Relaxed point defects in ZnAlPSe (R3m)

Each is one defect in a periodic cell, named by the atoms that it adds and removes. Nearby atoms may have rearranged, and its site needn't be the most stable one. Unless it was free, the lattice is the bulk crystal's, which may come from another functional.

Co in place of one Al atom (Al11CoP12Se12Zn12, charge +1, atomic moments summing to 1 μB), loosely relaxed in r2SCAN:
48
Lattice="-7.8487 2.2657 -6.4458 -1.9622 -7.93 -6.4458 -9.8109 1.1329 6.4458" pbc="T T T"
P -9.768 -5.647 -10.577
Al -9.818 -3.378 -9.866
Se -3.903 -6.79 -7.408
Se -13.712 -3.415 -7.368
Se -9.792 -3.383 -7.415
Se -5.914 -3.423 -7.385
Se -7.819 0.005 -7.408
Zn -15.703 -4.556 -6.493
Zn -9.801 -1.12 -6.457
Zn -7.881 -4.562 -6.443
Zn -11.712 -4.543 -6.434
Zn -3.935 -4.532 -6.446
Zn -5.879 -1.157 -6.445
Zn -13.725 -1.144 -6.437
P -7.977 -4.615 -4.07
P -15.667 -4.544 -4.144
P -11.626 -4.529 -4.059
P -3.964 -4.534 -4.111
P -5.902 -1.179 -4.112
P -17.649 -1.11 -4.14
P -13.749 -1.149 -4.106
P -9.806 -1.115 -4.121
P -11.747 2.248 -4.118
Al -13.678 -5.667 -3.402
Co -9.823 -5.678 -3.398
Al -5.917 -5.71 -3.37
Al -15.713 -2.282 -3.402
Al -7.896 -2.284 -3.369
Al -3.917 -2.269 -3.401
Al -11.767 -2.238 -3.401
Al -13.702 1.112 -3.404
Al -9.774 1.144 -3.411
Al -5.865 1.105 -3.424
Se -9.799 -5.661 -1.092
Se -11.786 -2.258 -0.962
Se -3.914 -2.268 -0.963
Se -13.729 1.109 -0.966
Se -9.776 1.141 -0.952
Se -5.858 1.126 -0.972
Se -7.838 -2.256 -0.921
Zn -9.829 -3.398 -0.042
Zn -11.754 0.008 -0.012
Zn -7.816 0.037 0.014
Zn -3.906 -0.011 -0.006
P -11.751 0.007 2.321
P -7.765 0.116 2.388
Al -9.778 -1.09 3.044
Zn -9.801 1.131 6.416

Ni in place of one Al atom (Al11NiP12Se12Zn12, charge -1, atomic moments summing to 1.6 μB), loosely relaxed in r2SCAN:
48
Lattice="-7.8487 2.2657 -6.4458 -1.9622 -7.93 -6.4458 -9.8109 1.1329 6.4458" pbc="T T T"
P -9.796 -5.658 -10.566
Al -9.815 -3.389 -9.85
Se -3.912 -6.802 -7.399
Se -13.736 -3.409 -7.398
Se -9.802 -3.395 -7.412
Se -5.896 -3.415 -7.398
Se -7.836 0.009 -7.395
Zn -15.752 -4.515 -6.472
Zn -11.766 -4.518 -6.404
Zn -7.863 -4.539 -6.385
Zn -13.751 -1.148 -6.447
Zn -9.805 -1.132 -6.444
P -7.95 -4.593 -4.063
P -15.696 -4.54 -4.125
P -11.727 -4.503 -4.077
P -3.944 -4.532 -4.111
P -5.892 -1.154 -4.112
P -17.662 -1.131 -4.125
P -13.747 -1.141 -4.111
P -9.808 -1.124 -4.109
P -11.76 2.258 -4.108
Ni -9.895 -5.715 -3.489
Al -5.939 -5.657 -3.405
Al -13.694 -5.631 -3.409
Al -15.707 -2.275 -3.404
Al -11.784 -2.264 -3.414
Al -7.864 -2.319 -3.406
Al -3.907 -2.259 -3.409
Al -13.737 1.119 -3.414
Al -9.793 1.139 -3.393
Al -5.88 1.121 -3.403
Se -9.796 -5.661 -1.062
Se -11.77 -2.257 -0.961
Se -7.855 -2.27 -0.953
Se -3.923 -2.27 -0.964
Se -13.721 1.123 -0.96
Se -5.876 1.136 -0.964
Se -9.782 1.141 -0.944
Zn -11.707 -6.759 -0.02
Zn -9.821 -3.462 -0.026
Zn -13.728 -3.404 -0.004
Zn -15.687 -0.01 -0.004
Zn -11.757 0.004 0.005
Zn -7.826 -0.014 0.045
Zn -3.92 -0.003 0.003
P -11.748 0.011 2.341
P -7.8 0.021 2.371
Al -9.759 -1.118 3.04

Ni in place of one Al atom (Al11NiP12Se12Zn12, charge +1, atomic moments summing to 1.5 μB), relaxed in r2SCAN:
48
Lattice="-7.8487 2.2657 -6.4458 -1.9622 -7.93 -6.4458 -9.8109 1.1329 6.4458" pbc="T T T"
P -9.788 -5.655 -10.58
Al -9.825 -3.391 -9.858
Se -3.899 -6.792 -7.418
Se -13.712 -3.408 -7.366
Se -9.806 -3.392 -7.408
Se -5.917 -3.421 -7.373
Se -7.824 0.014 -7.416
Zn -15.7 -4.537 -6.456
Zn -3.933 -4.536 -6.452
Zn -9.801 -1.124 -6.462
Zn -5.885 -1.148 -6.451
Zn -11.743 -4.552 -6.43
Zn -7.894 -4.563 -6.429
Zn -13.73 -1.141 -6.425
P -11.663 -4.588 -4.083
P -7.922 -4.58 -4.066
P -15.682 -4.544 -4.117
P -3.957 -4.536 -4.115
P -5.903 -1.166 -4.115
P -17.657 -1.119 -4.116
P -13.746 -1.145 -4.091
P -9.815 -1.133 -4.126
P -11.771 2.254 -4.124
Al -13.706 -5.688 -3.417
Ni -9.796 -5.661 -3.377
Al -5.909 -5.702 -3.367
Al -15.713 -2.28 -3.391
Al -11.769 -2.287 -3.405
Al -7.889 -2.275 -3.365
Al -3.936 -2.277 -3.4
Al -13.748 1.139 -3.407
Al -9.804 1.131 -3.429
Al -5.884 1.11 -3.413
Se -9.768 -5.642 -1.034
Se -11.774 -2.273 -0.961
Se -3.917 -2.265 -0.96
Se -13.74 1.133 -0.963
Se -9.792 1.143 -0.974
Se -5.879 1.126 -0.963
Se -7.837 -2.248 -0.918
Zn -11.751 -6.787 -0.04
Zn -9.814 -3.399 -0.01
Zn -11.769 0.004 -0.038
Zn -7.852 0.029 0.017
Zn -3.912 0 -0.014
P -11.78 -0.008 2.301
P -7.84 0.115 2.365
Al -9.814 -1.102 3.032

Ni in place of one Al atom (Al11NiP12Se12Zn12, charge +3), relaxed in r2SCAN:
48
Lattice="-7.8487 2.2657 -6.4458 -1.9622 -7.93 -6.4458 -9.8109 1.1329 6.4458" pbc="T T T"
P -9.783 -5.657 -10.554
Al -9.832 -3.389 -9.857
Se -3.912 -6.804 -7.397
Se -9.795 -3.384 -7.398
Se -5.905 -3.425 -7.379
Se -7.834 -0.01 -7.399
Se -13.717 -3.409 -7.342
Zn -15.677 -4.576 -6.469
Zn -11.706 -4.565 -6.472
Zn -7.87 -4.547 -6.467
Zn -9.82 -1.124 -6.453
Zn -7.877 2.228 -6.45
Zn -3.945 -4.548 -6.44
Zn -5.896 -1.17 -6.441
Zn -13.719 -1.139 -6.417
P -11.599 -4.638 -4.085
P -7.967 -4.597 -4.077
P -15.664 -4.546 -4.12
P -3.966 -4.537 -4.107
P -5.904 -1.175 -4.109
P -17.648 -1.12 -4.124
P -13.741 -1.146 -4.089
P -9.816 -1.133 -4.115
P -11.772 2.254 -4.111
Al -13.7 -5.728 -3.391
Al -5.901 -5.723 -3.358
Al -15.703 -2.281 -3.397
Al -11.753 -2.268 -3.385
Al -3.952 -2.288 -3.38
Al -7.9 -2.249 -3.358
Al -13.722 1.136 -3.386
Al -9.801 1.133 -3.43
Al -5.879 1.101 -3.41
Ni -9.768 -5.655 -3.327
Se -9.821 -5.689 -1.042
Se -11.787 -2.302 -0.957
Se -3.921 -2.27 -0.951
Se -13.762 1.117 -0.958
Se -9.811 1.125 -0.961
Se -7.836 -2.257 -0.896
Se -5.864 1.132 -0.949
Zn -11.781 -0.018 -0.052
Zn -9.823 -3.379 -0.025
Zn -3.918 -0.02 -0.005
Zn -7.839 0.059 -0.019
P -11.793 -0.022 2.29
P -7.856 0.176 2.369
Al -9.847 -1.096 3.056

Ni in place of one Al atom (Al11NiP12Se12Zn12, charge -3), loosely relaxed in r2SCAN:
48
Lattice="-7.8487 2.2657 -6.4458 -1.9622 -7.93 -6.4458 -9.8109 1.1329 6.4458" pbc="T T T"
P -9.829 -5.676 -10.548
Al -9.807 -3.396 -9.847
Se -3.9 -6.806 -7.419
Se -13.751 -3.413 -7.449
Se -9.819 -3.411 -7.417
Se -5.865 -3.388 -7.43
Se -7.841 0.017 -7.42
Zn -15.794 -4.471 -6.465
Zn -9.796 -1.14 -6.457
Zn -19.518 -4.48 -6.448
Zn -11.824 -4.523 -6.359
Zn -7.835 -4.522 -6.376
P -11.64 -4.616 -4.076
P -7.984 -4.61 -4.094
P -15.697 -4.541 -4.117
P -3.923 -4.529 -4.128
P -9.814 -1.152 -4.125
P -17.666 -1.131 -4.112
P -13.732 -1.132 -4.136
P -5.881 -1.133 -4.128
P -11.792 2.27 -4.129
Ni -9.824 -5.671 -3.477
Al -13.651 -5.604 -3.46
Al -5.975 -5.606 -3.472
Al -11.785 -2.375 -3.481
Al -7.84 -2.372 -3.472
Al -13.835 1.175 -3.482
Al -15.686 -2.262 -3.432
Al -3.898 -2.252 -3.436
Al -9.84 1.116 -3.406
Al -5.881 1.134 -3.402
Se -9.812 -5.664 -1.074
Se -11.748 -2.27 -0.993
Se -7.867 -2.278 -1.003
Se -3.927 -2.27 -0.986
Se -9.804 1.134 -0.969
Se -5.9 1.132 -0.972
Se -13.722 1.155 -0.996
Zn -9.806 -3.511 -0.012
Zn -13.703 -3.401 -0.027
Zn -5.929 -3.428 -0.028
Zn -15.676 0.026 -0.027
Zn -11.778 -0.004 -0.017
Zn -3.922 0.016 -0.016
Zn -7.86 -0.054 0.085
P -11.751 0.01 2.325
P -7.854 0.156 2.369
Al -9.714 -1.093 2.987

Ni in place of one Al atom (Al11NiP12Se12Zn12, charge -2, atomic moments summing to 0.9 μB), relaxed in r2SCAN:
48
Lattice="-7.8487 2.2657 -6.4458 -1.9622 -7.93 -6.4458 -9.8109 1.1329 6.4458" pbc="T T T"
P -9.811 -5.669 -10.562
Al -9.794 -3.401 -9.842
Se -3.914 -6.802 -7.408
Se -13.727 -3.412 -7.402
Se -9.802 -3.417 -7.402
Se -5.868 -3.403 -7.403
Se -7.836 0.002 -7.403
Zn -15.769 -4.494 -6.471
Zn -11.787 -4.533 -6.353
Zn -7.834 -4.534 -6.362
Zn -13.754 -1.154 -6.443
Zn -9.797 -1.144 -6.445
P -7.896 -4.567 -4.056
P -15.696 -4.534 -4.121
P -3.907 -4.53 -4.11
P -17.654 -1.141 -4.121
P -13.725 -1.135 -4.107
P -9.798 -1.143 -4.111
P -5.869 -1.13 -4.113
P -11.769 2.269 -4.112
P -11.695 -4.577 -4.047
Ni -9.804 -5.669 -3.496
Al -13.682 -5.625 -3.435
Al -5.916 -5.628 -3.422
Al -15.685 -2.267 -3.411
Al -11.769 -2.33 -3.443
Al -7.824 -2.322 -3.423
Al -3.892 -2.255 -3.415
Al -9.813 1.124 -3.397
Al -5.875 1.138 -3.399
Al -13.784 1.157 -3.443
Se -9.806 -5.669 -1.068
Se -11.75 -2.264 -0.975
Se -7.848 -2.265 -0.957
Se -3.919 -2.273 -0.967
Se -13.713 1.14 -0.975
Se -9.788 1.137 -0.952
Se -5.884 1.136 -0.96
Zn -11.696 -6.757 -0.024
Zn -9.81 -3.489 -0.026
Zn -13.703 -3.403 -0.006
Zn -15.671 0.008 -0.01
Zn -11.764 -0.003 -0.004
Zn -3.919 0.003 0.001
Zn -7.841 -0.025 0.087
P -11.748 0.006 2.333
P -7.843 0.079 2.394
Al -9.743 -1.118 3.014

Ni in place of one Al atom (Al11NiP12Se12Zn12, atomic moments summing to 2.2 μB), relaxed in r2SCAN:
48
Lattice="-7.8487 2.2657 -6.4458 -1.9622 -7.93 -6.4458 -9.8109 1.1329 6.4458" pbc="T T T"
P -9.799 -5.661 -10.567
Al -9.814 -3.392 -9.853
Se -3.912 -6.803 -7.407
Se -13.724 -3.409 -7.382
Se -9.805 -3.398 -7.412
Se -5.896 -3.411 -7.393
Se -7.842 0.001 -7.408
Zn -15.718 -4.526 -6.46
Zn -3.925 -4.54 -6.451
Zn -9.81 -1.133 -6.452
Zn -5.887 -1.142 -6.451
Zn -11.75 -4.545 -6.423
Zn -7.863 -4.545 -6.431
Zn -13.738 -1.143 -6.439
P -11.694 -4.58 -4.086
P -7.901 -4.565 -4.089
P -15.682 -4.537 -4.12
P -3.943 -4.535 -4.115
P -5.897 -1.151 -4.114
P -17.655 -1.123 -4.118
P -13.74 -1.14 -4.106
P -9.813 -1.133 -4.118
P -11.771 2.259 -4.118
Al -13.702 -5.675 -3.407
Ni -9.79 -5.655 -3.395
Al -5.905 -5.679 -3.387
Al -15.7 -2.271 -3.401
Al -11.765 -2.287 -3.407
Al -7.867 -2.279 -3.385
Al -3.927 -2.27 -3.405
Al -13.746 1.144 -3.409
Al -9.805 1.132 -3.409
Al -5.878 1.123 -3.408
Se -9.806 -5.666 -1.024
Se -11.771 -2.272 -0.961
Se -3.924 -2.268 -0.964
Se -13.738 1.134 -0.964
Se -9.798 1.135 -0.964
Se -5.883 1.129 -0.965
Se -7.849 -2.26 -0.934
Zn -11.749 -6.794 -0.017
Zn -9.817 -3.426 -0.011
Zn -11.771 0.003 -0.017
Zn -7.846 0.013 0.027
Zn -3.922 -0.003 -0.006
P -11.778 -0.006 2.318
P -7.848 0.087 2.364
Al -9.802 -1.104 3.038

Ni in place of one Al atom (Al11NiP12Se12Zn12, charge +2, atomic moments summing to 0.8 μB), relaxed in r2SCAN:
48
Lattice="-7.8487 2.2657 -6.4458 -1.9622 -7.93 -6.4458 -9.8109 1.1329 6.4458" pbc="T T T"
P -9.78 -5.651 -10.563
Al -9.83 -3.381 -9.867
Se -3.907 -6.788 -7.4
Se -13.724 -3.413 -7.359
Se -9.796 -3.38 -7.408
Se -5.914 -3.419 -7.387
Se -7.825 0.004 -7.4
Zn -15.71 -4.566 -6.49
Zn -7.879 -4.556 -6.463
Zn -9.813 -1.117 -6.459
Zn -11.714 -4.542 -6.446
Zn -3.945 -4.53 -6.447
Zn -5.886 -1.16 -6.446
Zn -13.73 -1.142 -6.434
P -11.625 -4.557 -4.063
P -7.96 -4.599 -4.089
P -15.67 -4.544 -4.139
P -3.97 -4.532 -4.113
P -5.907 -1.178 -4.113
P -17.654 -1.11 -4.136
P -13.752 -1.147 -4.103
P -9.814 -1.119 -4.123
P -11.759 2.249 -4.119
Al -13.696 -5.691 -3.391
Ni -9.804 -5.666 -3.379
Al -5.916 -5.72 -3.366
Al -15.717 -2.281 -3.403
Al -7.908 -2.269 -3.363
Al -3.937 -2.276 -3.393
Al -11.771 -2.245 -3.398
Al -13.713 1.118 -3.4
Al -9.792 1.138 -3.414
Al -5.877 1.101 -3.423
Se -9.823 -5.673 -1.067
Se -11.794 -2.264 -0.961
Se -3.922 -2.268 -0.96
Se -13.742 1.11 -0.965
Se -5.859 1.128 -0.963
Se -7.847 -2.257 -0.91
Se -9.786 1.144 -0.948
Zn -9.844 -3.395 -0.041
Zn -11.762 0.007 -0.021
Zn -7.823 0.049 -0.002
Zn -3.91 -0.016 -0.008
Zn -0.011 -0.011 -0.016
P -11.769 -0.001 2.312
P -7.796 0.133 2.383
Al -9.811 -1.091 3.055
